Relaxed crystal structures

Cs2MnF6 (Fm-3m), relaxed in r2SCAN+rVV10:
{"group": "Fm-3m", "cell": {"a": 8.813}, "sites": [["Cs", "8c", 0.25, 0.25, 0.25], ["Mn", "4a", 0, 0, 0], ["F", "24e", 0.2055, 0, 0]]}

Cs2KAgF6 (Fm-3m), relaxed in r2SCAN+rVV10:
{"group": "Fm-3m", "cell": {"a": 9.131}, "sites": [["Cs", "8c", 0.25, 0.25, 0.25], ["K", "4b", 0.5, 0.5, 0.5], ["Ag", "4a", 0, 0, 0], ["F", "24e", 0.2267, 0, 0]]}

CsMn(CN)3 (I4/mmm), relaxed in r2SCAN+rVV10:
{"group": "I4/mmm", "cell": {"a": 7.068, "c": 10.634}, "sites": [["Cs", "4d", 0, 0.5, 0.25], ["Mn", "2a", 0, 0, 0], ["Mn", "2b", 0, 0, 0.5], ["C", "4e", 0, 0, 0.1793], ["C", "8h", 0.1882, 0.1882, 0], ["N", "4e", 0, 0, 0.2898], ["N", "8h", 0.306, 0.306, 0]]}

CsKPd2F6 (Fm-3m), relaxed in r2SCAN+rVV10:
{"group": "Fm-3m", "cell": {"a": 8.594}, "sites": [["Cs", "4a", 0, 0, 0], ["K", "4b", 0.5, 0.5, 0.5], ["Pd", "8c", 0.25, 0.25, 0.25], ["F", "24d", 0, 0.25, 0.25]]}

CsKPd2F6 (Fm-3m), relaxed in HSE06:
{"group": "Fm-3m", "cell": {"a": 8.694}, "sites": [["Cs", "4a", 0, 0, 0], ["K", "4b", 0.5, 0.5, 0.5], ["Pd", "8c", 0.25, 0.25, 0.25], ["F", "24d", 0, 0.25, 0.25]]}

CsRbPd2F6 (Fm-3m), relaxed in r2SCAN+rVV10:
{"group": "Fm-3m", "cell": {"a": 8.622}, "sites": [["Cs", "4a", 0, 0, 0], ["Rb", "4b", 0.5, 0.5, 0.5], ["Pd", "8c", 0.25, 0.25, 0.25], ["F", "24d", 0, 0.25, 0.25]]}

CsRbMn2H6 (Fm-3m), relaxed in r2SCAN+rVV10:
{"group": "Fm-3m", "cell": {"a": 8.219}, "sites": [["Cs", "4a", 0, 0, 0], ["Rb", "4b", 0.5, 0.5, 0.5], ["Mn", "8c", 0.25, 0.25, 0.25], ["H", "24d", 0, 0.25, 0.25]]}

CsLaTc2O6 (Fm-3m), relaxed in r2SCAN+rVV10:
{"group": "Fm-3m", "cell": {"a": 8.01}, "sites": [["Cs", "4a", 0, 0, 0], ["La", "4b", 0.5, 0.5, 0.5], ["Tc", "8c", 0.25, 0.25, 0.25], ["O", "24d", 0, 0.25, 0.25]]}

CsRbPd2F6 (I422), no spin, relaxed in r2SCAN+rVV10:
{"group": "I422", "cell": {"a": 6.178, "c": 8.422}, "sites": [["Cs", "2a", 0, 0, 0], ["Rb", "2b", 0, 0, 0.5], ["Pd", "4d", 0, 0.5, 0.25], ["F", "4c", 0, 0.5, 0], ["F", "8j", 0.2313, 0.7313, 0.25]]}

CsRbPd2F6 (P63/mmc), relaxed in r2SCAN+rVV10:
{"group": "P6_3/mmc", "cell": {"a": 6.11, "c": 10.463}, "sites": [["Rb", "2a", 0, 0, 0], ["Cs", "2c", "1/3", "2/3", 0.25], ["Pd", "4f", "1/3", "2/3", 0.6145], ["F", "6g", 0.5, 0, 0], ["F", "6h", 0.825, 0.65, 0.25]]}

CsRbPd2F6 (P4/mmm), relaxed in r2SCAN+rVV10:
{"group": "P4/mmm", "cell": {"a": 4.308, "c": 8.614}, "sites": [["Cs", "1a", 0, 0, 0], ["Rb", "1b", 0, 0, 0.5], ["Pd", "2h", 0.5, 0.5, 0.2527], ["F", "1c", 0.5, 0.5, 0], ["F", "1d", 0.5, 0.5, 0.5], ["F", "4i", 0, 0.5, 0.2593]]}
